Relaxed surfaces of ScVB4 (P6/mmm)

Miller indices refer to the conventional cell with roughly a = 3.0 Å, c = 6.6 Å. A slab's termination, or an adsorbate's site, needn't be the most stable one. Unless it was free, the lattice is the bulk crystal's, which may come from another functional.

A (10-12) slab (20 B, 5 Sc and 5 V atoms), relaxed in RPBE:
30
Lattice="3.0547 0 0 0 8.5137 0 0 0 24.0415" pbc="T T F"
B 1.527 3.209 7.552
B 0 7.868 7.747
Sc 0 5.223 7.768
V 1.527 0.932 8.05
B 0 2.683 8.015
B 1.527 7.21 8.173
B 0 1.613 9.547
B 1.527 6.092 9.616
Sc 1.527 3.589 9.961
V 0 7.819 9.989
B 1.527 1.065 10.236
B 0 5.547 10.319
B 1.527 8.484 11.627
B 0 4.457 11.731
Sc 0 1.938 12.021
V 1.527 6.195 12.021
B 0 7.932 12.311
B 1.527 3.905 12.415
B 0 6.842 13.722
B 1.527 2.81 13.805
Sc 1.527 0.286 14.08
V 0 4.57 14.053
B 1.527 6.297 14.426
B 0 2.262 14.494
B 1.527 5.179 15.868
B 0 1.192 16.027
V 1.527 2.943 15.992
B 0 4.521 16.295
Sc 0 7.166 16.274
B 1.527 0.666 16.49

A (10-12) slab with O added as an adsorbate (40 B, 1 O, 10 Sc and 10 V atoms), relaxed in RPBE with the first 32 atoms held:
61
Lattice="6.1094 0 0 0 8.5137 0 0 0 24.0415" pbc="T T F"
B 1.527 3.209 6.302
B 4.582 3.209 6.302
Sc 0 5.223 6.518
Sc 3.055 5.223 6.518
B 0 7.868 6.497
B 3.055 7.868 6.497
V 1.527 0.932 6.8
V 4.582 0.932 6.8
B 0 2.683 6.765
B 3.055 2.683 6.765
B 1.527 7.21 6.923
B 4.582 7.21 6.923
B 0 1.613 8.297
B 3.055 1.613 8.297
B 1.527 6.092 8.366
B 4.582 6.092 8.366
Sc 1.527 3.589 8.711
Sc 4.582 3.589 8.711
V 0 7.819 8.739
V 3.055 7.819 8.739
B 1.527 1.065 8.986
B 4.582 1.065 8.986
B 0 5.547 9.069
B 3.055 5.547 9.069
B 1.527 8.484 10.377
B 4.582 8.484 10.377
B 0 4.457 10.481
B 3.055 4.457 10.481
Sc 0 1.938 10.771
Sc 3.055 1.938 10.771
V 1.527 6.195 10.771
V 4.582 6.195 10.771
B 0 7.932 11.066
B 3.054 7.932 11.066
B 1.527 3.904 11.163
B 4.582 3.901 11.164
B 3.057 6.841 12.477
B 6.107 6.841 12.477
B 1.527 2.813 12.55
B 4.582 2.808 12.552
Sc 1.527 0.293 12.842
Sc 4.582 0.282 12.829
V 0.003 4.568 12.798
V 3.052 4.568 12.798
B 0.004 2.247 13.24
B 3.05 2.247 13.24
B 1.527 6.311 13.19
B 4.582 6.292 13.175
B 1.527 5.159 14.575
B 4.582 5.191 14.635
B 3.057 1.214 14.723
B 6.107 1.214 14.723
V 4.582 2.941 14.737
V 1.527 2.964 14.749
B 0 4.522 15.041
B 3.055 4.522 15.041
Sc 0.02 7.161 15.093
Sc 3.034 7.161 15.093
B 4.582 0.703 15.236
B 1.527 0.653 15.367
O 1.527 8.056 16.269
